Relaxed structures from a DFT study of these cases:
- the reaction O-H* + HfCp2Me2 → O-Hf(C5H5)2Me* + CH4 (HfCp2Me2 = bis(cyclopentadienyl)dimethylhafnium) at a full inhibitor layer of (dimethylamino)trimethylsilane (bound by SiMe3(NMe2) + H* → SiC3H9* + C2H7N; 2.8 per nm²), less one molecule per cell, on amorphous SiO2 with 4.1 OH per nm²
- bis(cyclopentadienyl)dimethylhafnium adsorbed on a full inhibitor layer of (dimethylamino)trimethylsilane (bound by SiMe3(NMe2) + H* → SiC3H9* + C2H7N; 2.8 per nm²), less one molecule per cell, on amorphous SiO2 with 4.1 OH per nm²
- the reaction O-[C3H9Si]* + HfCp2Me2 → O-Hf(C5H5)2Me* + [C3H9Si]Me (HfCp2Me2 = bis(cyclopentadienyl)dimethylhafnium) at a full inhibitor layer of (dimethylamino)trimethylsilane (bound by SiMe3(NMe2) + H* → SiC3H9* + C2H7N; 2.8 per nm²), less one molecule per cell, on amorphous SiO2 with 4.1 OH per nm²
- the reaction O-H* + HfCp2Me2 → O-Hf(C5H5)2Me* + CH4 (HfCp2Me2 = bis(cyclopentadienyl)dimethylhafnium) at a full inhibitor layer of (dimethylamino)trimethylsilane (bound by SiMe3(NMe2) + H* → SiC3H9* + C2H7N; 2.8 per nm²) on amorphous SiO2 with 4.1 OH per nm²
- bis(cyclopentadienyl)dimethylhafnium adsorbed on a full inhibitor layer of (dimethylamino)trimethylsilane (bound by SiMe3(NMe2) + H* → SiC3H9* + C2H7N; 2.8 per nm²) on amorphous SiO2 with 4.1 OH per nm²
- the reaction O-[C3H9Si]* + HfCp2Me2 → O-Hf(C5H5)2Me* + [C3H9Si]Me (HfCp2Me2 = bis(cyclopentadienyl)dimethylhafnium) at a full inhibitor layer of (dimethylamino)trimethylsilane (bound by SiMe3(NMe2) + H* → SiC3H9* + C2H7N; 2.8 per nm²) on amorphous SiO2 with 4.1 OH per nm²

They can include metastable forms and reference structures, such as a clean host or a free molecule. Learned potentials proposed many of the starting structures, and made any amorphous part.

A slab (C24H60HfO60Si33), relaxed in r2SCAN+rVV10 with the first 34 atoms held:
178
Lattice="12.0481 0 0 -0.1842 12.0409 0 0 0 30" pbc="T T F"
H 6.495 8.504 6
H 1.397 2.37 6.221
H 5.891 4.253 6.189
H 11.44 11.547 6.236
O 0.269 11.591 6.618
O 0.771 2.226 6.933
O 8.161 3.645 7.092
H 10.633 4.226 7.212
Si 6.606 3.958 7.436
Si 6.571 8.685 7.449
Si 0.771 0.764 7.654
O 7.192 10.182 7.744
H 2.94 4.14 7.884
Si 9.444 3.98 8.027
O 5.941 2.668 8.148
O 7.549 7.546 8.092
O 5.076 8.57 8.086
O 2.237 0.405 8.21
O 6.488 5.182 8.481
O 9.145 0.083 8.704
O 11.695 0.874 8.784
O 9.067 5.368 8.81
O 3.884 10.753 8.875
O 9.703 2.679 8.951
Si 7.654 6.183 8.968
Si 7.948 10.878 9.001
Si 3.326 0.06 9.346
Si 10.2 1.178 9.301
Si 4.285 9.267 9.312
O 8.806 9.659 9.647
O 2.968 8.441 9.835
O 6.863 11.426 10.101
O 5.329 9.28 10.562
O 2.308 11.819 10.685
Si 3.006 4.299 9.327
O 3.018 5.895 9.456
O 4.47 1.162 9.662
Si 5.354 2.519 9.656
O 4.37 3.743 9.989
O 1.792 3.6 10.145
O 7.292 6.463 10.512
Si 2.849 7.019 10.573
O 6.543 2.647 10.755
O 10.331 1.102 10.91
Si 9.208 9.495 11.217
O 1.405 6.768 11.273
O 10.68 10.043 11.527
O 11.744 3.257 11.569
O 4.138 7.03 11.577
Si 1.312 3.311 11.668
O 9.016 7.975 11.703
Si 7.106 11.486 11.717
O 9.039 3.187 11.763
Si 10.447 2.369 11.931
Si 7.684 7.084 11.937
Si 4.979 8.393 11.911
Si 7.592 2.472 11.971
Si 1.998 0.29 12.13
O 7.891 0.888 12.072
O 8.191 10.376 12.097
O 1.994 1.924 12.205
O 0.302 11.863 12.372
O 6.417 7.959 12.526
O 1.732 4.566 12.638
Si 1.181 6.103 12.746
Si 11.383 10.668 12.844
O 5.894 11.234 12.767
O 4.005 9.248 12.868
O 8.012 5.954 13.025
O 2.729 11.596 13.255
O 10.682 1.878 13.442
O 7.034 2.885 13.436
O 11.733 6.071 13.373
O 0.223 9.431 13.402
O 1.935 7.2 13.691
Si 3.361 10.266 13.947
O 10.332 11.342 13.903
Si 1.139 8.477 14.347
Si 5.913 11.341 14.41
Si 10.177 0.792 14.527
Si 8.354 6.124 14.61
O 6.046 0.862 14.801
O 8.62 1.162 14.814
H 1.69 1.523 14.79
Si 7.216 1.969 14.779
H 4.167 3.47 14.772
O 9.722 6.994 14.755
H 6.647 7.543 14.799
H 5.029 5.007 14.922
Si 11.256 6.515 14.887
O 2.314 9.448 14.875
O 4.519 10.732 14.955
O 7.125 10.559 15.108
O 8.681 4.738 15.329
O 7.114 6.889 15.331
O 0.105 7.801 15.39
C 4.498 4.233 15.482
H 1.042 2.951 15.591
H 7.993 4.156 15.699
C 1.48 1.964 15.767
H 0.41 10.652 15.848
O 10.907 0.946 15.944
H 3.603 4.688 15.915
O 11.477 5.323 15.93
O 6.971 2.908 16.074
H 9.446 8.828 16.149
H 2.437 2.098 16.273
H 9.993 10.489 16.36
Si 0.315 0.887 16.736
C 9.31 9.731 16.742
Si 7.566 10.337 16.712
Si 5.577 3.518 16.817
C 0.667 11.149 16.781
H 1.745 11.05 16.924
H 4.476 1.306 17.118
H 5.355 9.309 17.12
H 6.632 8.098 17.234
H 8.351 0.651 17.299
H 10.066 3.022 17.34
H 6.655 5.647 17.512
C 6.372 9.128 17.478
Si 11.294 5.195 17.583
H 0.159 10.605 17.582
H 6.651 0.324 17.671
H 1.403 3.971 17.744
C 7.47 11.937 17.665
C 4.713 2.164 17.752
H 9.021 4.357 17.811
H 9.601 9.509 17.772
H 9.655 7.016 17.916
H 2.396 8.915 17.923
C 10.002 3.91 17.971
C 6.167 4.809 18.013
H 11.305 7.654 17.974
H 1.591 5.698 18.069
H 3.774 2.549 18.161
C 0.948 4.829 18.241
C 10.671 6.814 18.264
H 4.054 10.837 18.282
C 0.122 1.418 18.506
H 4.486 7.348 18.505
H 5.307 1.81 18.597
H 11.893 2.456 18.643
H 5.309 5.2 18.566
H 6.365 9.232 18.566
H 6.86 4.381 18.741
H 7.738 11.723 18.704
C 2.484 8.268 18.783
H 11.423 0.795 19.008
H 1.079 1.264 19.014
H 10.057 3.596 19.016
C 3.579 7.431 19.084
H 0.945 4.637 19.316
C 3.88 11.076 19.32
H 10.643 6.771 19.357
H 1.659 11.224 19.441
C 1.53 8.127 19.819
H 0.586 8.647 19.89
C 2.618 11.292 19.93
H 5.935 11.124 20.171
C 3.292 6.75 20.293
C 4.873 11.241 20.312
H 6.216 8.203 20.592
C 2.024 7.174 20.742
H 3.94 6.046 20.79
Hf 3.518 9.189 20.893
C 2.837 11.588 21.294
C 5.576 8.481 21.436
C 4.228 11.548 21.529
H 1.524 6.848 21.64
H 5.469 7.577 22.049
H 6.124 9.216 22.034
H 2.074 11.775 22.033
H 4.712 11.688 22.484
C 2.672 9.059 22.964
H 1.593 9.245 23.019
H 2.84 8.057 23.376
H 3.154 9.777 23.636

A slab (C24H60HfO60Si33), relaxed in r2SCAN+rVV10 with the first 34 atoms held:
178
Lattice="12.0481 0 0 -0.1842 12.0409 0 0 0 30" pbc="T T F"
H 6.495 8.504 6
H 1.397 2.37 6.221
H 5.891 4.253 6.189
H 11.44 11.547 6.236
O 0.269 11.591 6.618
O 0.771 2.226 6.933
O 8.161 3.645 7.092
H 10.633 4.226 7.212
Si 6.606 3.958 7.436
Si 6.571 8.685 7.449
Si 0.771 0.764 7.654
O 7.192 10.182 7.744
H 2.94 4.14 7.884
Si 9.444 3.98 8.027
O 5.941 2.668 8.148
O 7.549 7.546 8.092
O 5.076 8.57 8.086
O 2.237 0.405 8.21
O 6.488 5.182 8.481
O 9.145 0.083 8.704
O 11.695 0.874 8.784
O 9.067 5.368 8.81
O 3.884 10.753 8.875
O 9.703 2.679 8.951
Si 7.654 6.183 8.968
Si 7.948 10.878 9.001
Si 3.326 0.06 9.346
Si 10.2 1.178 9.301
Si 4.285 9.267 9.312
O 8.806 9.659 9.647
O 2.968 8.441 9.835
O 6.863 11.426 10.101
O 5.329 9.28 10.562
O 2.308 11.819 10.685
Si 3.007 4.299 9.329
O 3.017 5.895 9.455
O 4.471 1.162 9.662
Si 5.356 2.518 9.658
O 4.373 3.744 9.989
O 1.795 3.602 10.152
O 7.298 6.459 10.514
Si 2.852 7.019 10.572
O 6.541 2.643 10.765
O 10.332 1.1 10.909
Si 9.211 9.491 11.214
O 1.41 6.776 11.277
O 10.681 10.052 11.51
O 11.745 3.256 11.574
O 4.143 7.027 11.573
Si 1.313 3.316 11.676
O 9.022 7.971 11.704
Si 7.11 11.479 11.718
O 9.042 3.181 11.766
Si 10.45 2.363 11.933
Si 7.691 7.077 11.941
Si 4.981 8.391 11.911
Si 7.596 2.465 11.977
Si 2 0.298 12.127
O 7.893 0.881 12.074
O 8.196 10.37 12.097
O 1.995 1.93 12.215
O 0.306 11.866 12.374
O 6.421 7.955 12.524
O 1.729 4.575 12.644
Si 1.181 6.114 12.75
Si 11.389 10.664 12.829
O 5.904 11.218 12.772
O 4.004 9.231 12.882
O 8.014 5.949 13.033
O 2.749 11.592 13.225
O 10.686 1.861 13.44
O 11.728 6.088 13.362
O 0.225 9.418 13.366
O 7.053 2.869 13.453
O 1.936 7.21 13.7
Si 3.357 10.268 13.942
O 10.341 11.319 13.905
Si 1.131 8.492 14.342
Si 5.919 11.318 14.415
Si 10.201 0.772 14.531
Si 8.338 6.139 14.624
H 6.625 7.545 14.703
O 6.078 0.836 14.816
O 8.644 1.136 14.828
Si 7.246 1.946 14.79
H 4.124 3.025 14.837
H 4.85 4.638 14.782
O 9.718 6.987 14.762
Si 11.255 6.523 14.88
O 2.28 9.492 14.879
O 4.51 10.739 14.948
H 1.943 0.563 15.099
O 7.103 10.5 15.132
O 7.085 6.937 15.293
C 4.399 3.892 15.443
O 8.651 4.776 15.393
O 0.092 7.818 15.377
H 1.602 2.169 15.727
H 7.97 4.17 15.736
H 3.476 4.319 15.846
O 10.955 0.939 15.931
O 11.53 5.338 15.917
C 1.727 1.121 16.011
H 11.668 10.231 15.966
O 6.997 2.881 16.09
H 9.608 9.273 16.223
H 2.606 1.041 16.653
Si 0.206 0.456 16.846
Si 5.567 3.429 16.812
Si 7.368 10.206 16.763
H 5.613 8.468 16.918
C 0.007 10.641 16.898
H 8.557 8.063 16.951
C 8.844 9.112 16.984
H 1.003 10.233 17.06
H 4.752 1.141 17.338
H 6.433 5.711 17.262
H 8.8 0.24 17.36
H 1.508 3.577 17.39
H 4.976 10.042 17.406
H 7.065 0.503 17.514
H 10.211 3.115 17.484
C 5.847 9.388 17.459
Si 11.629 5.152 17.566
H 2.032 5.247 17.654
H 11.409 10.275 17.697
C 7.676 11.813 17.661
C 4.894 2.071 17.893
C 1.287 4.497 17.933
C 6.045 4.885 17.86
H 9.298 4.542 17.965
H 0.119 7.528 18.034
H 9.291 9.317 17.96
C 10.25 4.021 18.092
H 10.443 7.227 18.249
H 2.88 9.776 18.218
H 3.926 2.367 18.307
H 5.166 5.249 18.399
C 11.438 6.806 18.408
H 6.008 9.118 18.506
C 0.024 1.09 18.582
H 6.798 4.601 18.6
H 5.566 1.872 18.732
H 0.124 2.169 18.672
H 3.931 7.415 18.727
H 7.738 11.606 18.735
H 11.104 0.802 19.001
H 1.414 4.3 19.001
H 10.343 3.73 19.141
H 0.801 0.624 19.198
C 2.712 10.203 19.194
H 2.261 7.233 19.254
H 11.587 6.694 19.486
C 3.297 7.268 19.609
H 4.583 11.349 19.559
H 0.716 9.394 19.749
C 3.62 11.014 19.911
H 3.542 6.284 20.024
C 1.571 10.004 20.003
H 6.163 7.388 20.27
H 6.395 10.025 20.731
C 5.837 7.912 21.156
Hf 3.494 8.861 21.172
C 1.764 10.699 21.216
C 3.032 11.321 21.166
C 5.942 9.301 21.39
H 3.468 11.936 21.938
H 1.075 10.726 22.046
H 0.998 7.922 22.062
C 5.193 7.331 22.27
H 4.929 6.289 22.374
C 1.967 7.994 22.567
C 5.365 9.576 22.657
H 2.257 6.984 22.878
H 5.305 10.543 23.131
C 4.909 8.354 23.2
H 1.801 8.57 23.484
H 4.403 8.227 24.144

A slab (C24H60HfO60Si33), relaxed in r2SCAN+rVV10 with the first 34 atoms held:
178
Lattice="12.0481 0 0 -0.1842 12.0409 0 0 0 30" pbc="T T F"
H 6.495 8.504 6
H 1.397 2.37 6.221
H 5.891 4.253 6.189
H 11.44 11.547 6.236
O 0.269 11.591 6.618
O 0.771 2.226 6.933
O 8.161 3.645 7.092
H 10.633 4.226 7.212
Si 6.606 3.958 7.436
Si 6.571 8.685 7.449
Si 0.771 0.764 7.654
O 7.192 10.182 7.744
H 2.94 4.14 7.884
Si 9.444 3.98 8.027
O 5.941 2.668 8.148
O 7.549 7.546 8.092
O 5.076 8.57 8.086
O 2.237 0.405 8.21
O 6.488 5.182 8.481
O 9.145 0.083 8.704
O 11.695 0.874 8.784
O 9.067 5.368 8.81
O 3.884 10.753 8.875
O 9.703 2.679 8.951
Si 7.654 6.183 8.968
Si 7.948 10.878 9.001
Si 3.326 0.06 9.346
Si 10.2 1.178 9.301
Si 4.285 9.267 9.312
O 8.806 9.659 9.647
O 2.968 8.441 9.835
O 6.863 11.426 10.101
O 5.329 9.28 10.562
O 2.308 11.819 10.685
Si 3.007 4.3 9.328
O 3.02 5.896 9.453
O 4.47 1.163 9.662
Si 5.356 2.518 9.658
O 4.373 3.745 9.987
O 1.797 3.605 10.154
O 7.3 6.456 10.515
Si 2.854 7.018 10.571
O 6.54 2.643 10.765
O 10.332 1.098 10.909
Si 9.215 9.49 11.213
O 1.411 6.775 11.273
O 10.684 10.05 11.509
O 11.744 3.256 11.568
O 4.145 7.027 11.572
Si 1.311 3.317 11.676
O 9.023 7.971 11.702
Si 7.112 11.475 11.719
O 9.043 3.179 11.759
Si 10.451 2.363 11.931
Si 7.692 7.078 11.941
Si 4.981 8.392 11.912
Si 7.597 2.464 11.975
Si 2 0.298 12.127
O 7.889 0.879 12.077
O 8.202 10.371 12.097
O 1.992 1.93 12.216
O 0.307 11.863 12.377
O 6.422 7.958 12.522
O 1.721 4.577 12.645
Si 1.176 6.116 12.746
Si 11.387 10.664 12.831
O 5.913 11.202 12.778
O 4.003 9.226 12.885
O 8.016 5.956 13.04
O 2.75 11.59 13.22
O 10.688 1.864 13.438
O 11.719 6.099 13.35
O 0.215 9.415 13.375
O 7.063 2.871 13.452
O 1.932 7.212 13.696
Si 3.355 10.268 13.942
O 10.339 11.321 13.903
Si 1.127 8.49 14.345
Si 5.922 11.312 14.421
Si 10.211 0.776 14.533
Si 8.325 6.157 14.633
H 6.633 7.589 14.694
O 6.088 0.834 14.806
O 8.657 1.143 14.837
Si 7.254 1.945 14.788
H 4.123 2.982 14.804
H 4.823 4.606 14.76
O 9.713 6.997 14.773
Si 11.248 6.521 14.873
O 2.275 9.494 14.88
O 4.508 10.741 14.945
H 1.901 0.46 15.113
O 7.095 10.499 15.162
O 7.068 6.963 15.284
C 4.379 3.851 15.415
O 8.625 4.802 15.419
O 0.095 7.805 15.382
H 7.944 4.184 15.741
H 3.447 4.262 15.811
O 10.986 0.943 15.921
H 1.773 2.024 15.902
O 11.523 5.319 15.892
H 11.528 10.176 16.004
C 1.764 0.946 16.08
O 6.992 2.882 16.083
H 9.509 9.138 16.357
H 2.629 0.693 16.696
Si 5.545 3.403 16.793
Si 7.323 10.239 16.809
Si 0.182 0.388 16.875
C -0.126 10.577 16.937
H 5.436 8.649 16.966
H 8.343 8.015 17.055
C 8.706 9.041 17.088
H 0.846 10.118 17.119
H 6.333 5.714 17.248
H 4.784 1.098 17.293
H 8.905 0.181 17.378
H 10.222 3.061 17.441
H 1.512 3.595 17.391
H 7.194 0.589 17.482
Si 11.597 5.124 17.54
C 5.742 9.546 17.511
H 4.924 10.266 17.465
H 2 5.274 17.651
H 11.25 10.253 17.734
C 7.739 11.84 17.667
C 5.992 4.864 17.843
C 4.892 2.026 17.859
C 1.266 4.511 17.931
H 9.279 4.466 17.931
C 10.241 3.964 18.054
H 10.415 7.243 18.057
H 0.109 7.474 18.129
H 9.126 9.228 18.08
H 3.91 2.291 18.26
H 2.79 9.82 18.305
H 5.119 5.185 18.418
C 11.351 6.778 18.371
C 0.007 1.057 18.597
H 6.775 4.603 18.56
H 3.746 7.551 18.617
H 5.893 9.269 18.557
H 5.557 1.841 18.705
H 0.161 2.132 18.664
H 7.755 11.657 18.747
H 11.071 0.827 19.013
H 1.393 4.315 18.999
H 10.341 3.667 19.101
H 0.755 0.568 19.229
C 2.562 10.271 19.259
H 11.307 6.654 19.458
H 4.247 11.696 19.544
C 3.749 7.309 19.669
H 0.663 9.263 19.859
C 3.324 11.27 19.904
H 1.597 6.93 20.11
C 1.445 9.972 20.083
H 5.905 7.453 20.201
C 2.616 6.981 20.458
C 4.889 7.248 20.501
H 6.107 10.151 20.678
C 2.687 11.584 21.125
C 1.524 10.79 21.233
Hf 3.464 9.171 21.3
C 5.523 10.016 21.595
C 3.063 6.722 21.773
C 4.464 6.894 21.799
H 3.23 0.243 21.864
H 0.834 10.789 22.061
H 5.452 11.002 22.068
H 6.113 9.371 22.254
H 2.441 6.468 22.617
H 5.096 6.805 22.67
C 2.853 9.234 23.455
H 1.837 8.875 23.652
H 2.903 10.26 23.833
H 3.528 8.62 24.061

A slab (C12H44O60Si33), relaxed in r2SCAN+rVV10 with the first 34 atoms held:
149
Lattice="12.0481 0 0 -0.1842 12.0409 0 0 0 27.5" pbc="T T F"
H 6.495 8.504 6
H 1.397 2.37 6.221
H 5.891 4.253 6.189
H 11.44 11.547 6.235
O 0.269 11.591 6.618
O 0.771 2.226 6.933
O 8.161 3.645 7.092
H 10.633 4.226 7.212
Si 6.606 3.958 7.436
Si 6.571 8.685 7.449
Si 0.771 0.764 7.654
O 7.192 10.182 7.743
H 2.94 4.14 7.884
Si 9.444 3.98 8.027
O 5.941 2.668 8.148
O 7.549 7.546 8.092
O 5.076 8.57 8.086
O 2.237 0.405 8.21
O 6.488 5.182 8.481
O 9.145 0.083 8.704
O 11.695 0.874 8.784
O 9.067 5.368 8.81
O 3.884 10.753 8.875
O 9.703 2.679 8.951
Si 7.654 6.183 8.968
Si 7.948 10.878 9
Si 3.326 0.06 9.347
Si 10.2 1.178 9.301
Si 4.285 9.267 9.312
O 8.806 9.659 9.647
O 2.968 8.441 9.835
O 6.863 11.426 10.101
O 5.329 9.28 10.562
O 2.308 11.819 10.685
Si 3.009 4.298 9.328
O 3.027 5.894 9.453
O 4.472 1.161 9.663
Si 5.357 2.517 9.658
O 4.372 3.74 9.991
O 1.793 3.604 10.15
O 7.296 6.457 10.514
Si 2.856 7.017 10.57
O 6.547 2.643 10.758
O 10.334 1.098 10.91
Si 9.208 9.49 11.215
O 1.412 6.767 11.269
O 10.68 10.045 11.511
O 11.748 3.25 11.583
O 4.142 7.03 11.575
Si 1.316 3.312 11.675
O 9.019 7.97 11.704
Si 7.107 11.481 11.718
O 9.048 3.179 11.769
Si 10.454 2.357 11.94
Si 7.685 7.08 11.94
Si 4.98 8.394 11.912
Si 7.599 2.467 11.973
Si 1.998 0.293 12.128
O 7.893 0.883 12.075
O 8.192 10.371 12.097
O 1.997 1.926 12.211
O 0.304 11.86 12.375
O 6.42 7.962 12.523
O 1.735 4.569 12.642
Si 1.186 6.108 12.743
Si 11.386 10.658 12.831
O 5.899 11.227 12.771
O 4.006 9.242 12.876
O 8.004 5.956 13.039
O 2.741 11.598 13.237
O 10.686 1.854 13.45
O 7.053 2.882 13.443
O 11.734 6.083 13.356
O 0.22 9.412 13.375
O 1.942 7.204 13.69
Si 3.358 10.271 13.944
O 10.331 11.314 13.899
Si 1.139 8.482 14.338
Si 5.908 11.339 14.415
Si 10.185 0.762 14.533
Si 8.34 6.16 14.624
O 9.727 6.998 14.747
H 6.675 7.629 14.744
O 6.055 0.862 14.8
O 8.632 1.149 14.828
Si 7.233 1.961 14.783
H 4.14 3.164 14.757
H 4.889 4.767 14.774
H 1.886 0.976 14.945
Si 11.259 6.521 14.871
O 2.291 9.477 14.869
O 4.508 10.745 14.953
O 7.1 10.546 15.134
O 7.117 6.987 15.311
C 4.415 4.005 15.4
O 8.639 4.799 15.399
O 0.107 7.804 15.38
H 1.277 2.513 15.554
H 7.954 4.187 15.725
H 3.49 4.43 15.797
O 10.925 0.887 15.948
C 1.617 1.518 15.854
O 11.502 5.325 15.904
H 0.088 10.313 16.034
O 6.976 2.904 16.076
H 9.833 10.034 16.23
H 2.532 1.63 16.437
H 9.075 8.465 16.448
Si 0.282 0.63 16.794
Si 5.548 3.482 16.778
C 9.107 9.482 16.83
Si 7.459 10.307 16.759
C 0.384 10.841 16.938
H 5.949 8.349 17.009
H 1.433 10.612 17.135
H 4.613 1.226 17.266
H 6.484 5.725 17.277
H 8.623 0.479 17.369
H 10.22 3.007 17.37
H 6.865 0.509 17.533
H 1.54 3.836 17.522
C 6.098 9.295 17.53
H 5.152 9.839 17.531
Si 11.471 5.158 17.558
C 7.568 11.933 17.665
C 4.799 2.142 17.831
H 1.824 5.553 17.814
H 11.834 10.43 17.754
H 9.197 4.351 17.865
C 6.05 4.907 17.854
H 9.473 9.456 17.859
C 10.179 3.896 18.002
C 1.167 4.712 18.054
H 9.984 7.051 18.125
H 11.663 7.593 18.057
H 3.845 2.492 18.235
H 5.175 5.3 18.378
C 11.012 6.772 18.365
C 0.108 1.25 18.539
H 0.141 2.33 18.645
H 6.773 4.59 18.61
H 6.354 9.063 18.567
H 5.444 1.898 18.678
H 7.656 11.719 18.735
H 11.222 0.892 18.98
H 10.265 3.582 19.045
H 0.93 0.828 19.126
H 1.252 4.521 19.126
H 11.078 6.673 19.452

A slab (C12H44O60Si33), relaxed in r2SCAN+rVV10 with the first 34 atoms held:
149
Lattice="12.0481 0 0 -0.1842 12.0409 0 0 0 27.5" pbc="T T F"
H 6.495 8.504 6
H 1.397 2.37 6.221
H 5.891 4.253 6.189
H 11.44 11.547 6.235
O 0.269 11.591 6.618
O 0.771 2.226 6.933
O 8.161 3.645 7.092
H 10.633 4.226 7.212
Si 6.606 3.958 7.436
Si 6.571 8.685 7.449
Si 0.771 0.764 7.654
O 7.192 10.182 7.743
H 2.94 4.14 7.884
Si 9.444 3.98 8.027
O 5.941 2.668 8.148
O 7.549 7.546 8.092
O 5.076 8.57 8.086
O 2.237 0.405 8.21
O 6.488 5.182 8.481
O 9.145 0.083 8.704
O 11.695 0.874 8.784
O 9.067 5.368 8.81
O 3.884 10.753 8.875
O 9.703 2.679 8.951
Si 7.654 6.183 8.968
Si 7.948 10.878 9
Si 3.326 0.06 9.347
Si 10.2 1.178 9.301
Si 4.285 9.267 9.312
O 8.806 9.659 9.647
O 2.968 8.441 9.835
O 6.863 11.426 10.101
O 5.329 9.28 10.562
O 2.308 11.819 10.685
Si 3.009 4.31 9.332
O 3.003 5.902 9.489
O 4.467 1.166 9.662
Si 5.356 2.518 9.658
O 4.374 3.747 9.988
O 1.791 3.619 10.153
O 7.345 6.457 10.528
Si 2.842 7.034 10.602
O 6.548 2.635 10.758
O 10.352 1.092 10.905
Si 9.207 9.497 11.212
O 1.404 6.791 11.332
O 10.684 10.076 11.434
O 11.76 3.272 11.598
O 4.126 7.05 11.607
O 9.062 3.186 11.736
Si 1.333 3.339 11.683
O 9.048 7.985 11.735
Si 7.113 11.496 11.711
Si 10.465 2.359 11.909
Si 4.999 8.401 11.929
Si 7.612 2.468 11.965
Si 7.72 7.077 11.972
Si 2.01 0.328 12.121
O 7.933 0.888 12.068
O 8.18 10.368 12.089
O 2.028 1.96 12.211
O 0.295 11.942 12.338
O 6.435 7.935 12.517
O 1.754 4.589 12.661
Si 11.391 10.709 12.739
O 5.873 11.292 12.728
Si 1.205 6.125 12.812
O 4.027 9.272 12.888
O 8.101 5.943 13.041
O 0.293 9.492 13.238
O 2.743 11.647 13.242
O 10.67 1.892 13.439
O 7.081 2.897 13.431
O 11.79 6.02 13.528
O 1.923 7.262 13.745
O 10.278 11.322 13.763
Si 3.383 10.323 13.939
H 10.054 3.833 14.115
Si 1.129 8.596 14.29
Si 5.931 11.384 14.373
Si 10.182 0.734 14.48
H 4.238 3.037 14.481
Si 8.662 5.619 14.529
O 9.345 4.151 14.678
H 4.866 4.678 14.694
O 6.117 0.895 14.786
Si 7.281 2.018 14.803
O 8.667 1.173 14.873
O 9.761 6.752 14.945
O 2.28 9.567 14.863
O 4.532 10.806 14.944
Si 11.359 6.583 15.026
O 7.148 10.552 14.987
H 1.568 1.991 15.16
C 4.369 3.847 15.203
O 0.008 8.039 15.309
H 3.372 4.178 15.499
O 7.462 5.638 15.601
O 11.032 0.717 15.817
H 9.577 8.966 15.846
H 0.621 3.304 15.877
H 7.331 4.752 15.976
C 1.189 2.398 16.103
O 6.931 2.942 16.09
O 11.882 5.648 16.233
H 6.55 7.735 16.17
H 2.858 6.137 16.488
Si 7.458 10.018 16.542
H 1.49 11.263 16.462
C 9.262 9.632 16.647
H 9.871 10.538 16.598
H 2.058 2.681 16.695
Si 5.375 3.297 16.671
H 5.319 8.834 16.813
H 4.407 1.002 16.877
Si 0.131 1.111 16.928
H 2.336 7.781 16.851
C 6.372 8.548 16.875
C 2.344 6.756 17.226
C 0.943 11.635 17.33
H 7.725 0.275 17.506
C 4.638 1.832 17.547
H 5.823 5.622 17.482
Si 0.633 6.133 17.631
H 9.475 9.136 17.598
H 0.3 10.828 17.691
C 7.031 11.378 17.743
H 5.957 11.565 17.754
C 5.589 4.655 17.927
H 6.555 8.154 17.879
H 11.63 8.366 17.879
H 3.713 2.14 18.043
H 2.956 6.755 18.133
H 1.677 11.85 18.112
H 10.589 2.51 18.215
H 5.315 1.474 18.326
C 11.228 1.651 18.433
H 1.307 3.844 18.378
H 4.66 4.763 18.493
C 11.691 7.46 18.482
H 6.38 4.403 18.639
H 10.578 0.824 18.737
H 10.673 7.121 18.692
C 0.752 4.687 18.789
H 7.324 11.086 18.756
H 11.813 4.329 19.083
H 11.868 1.901 19.281
H 0.109 7.72 19.436
H 1.266 5.016 19.697
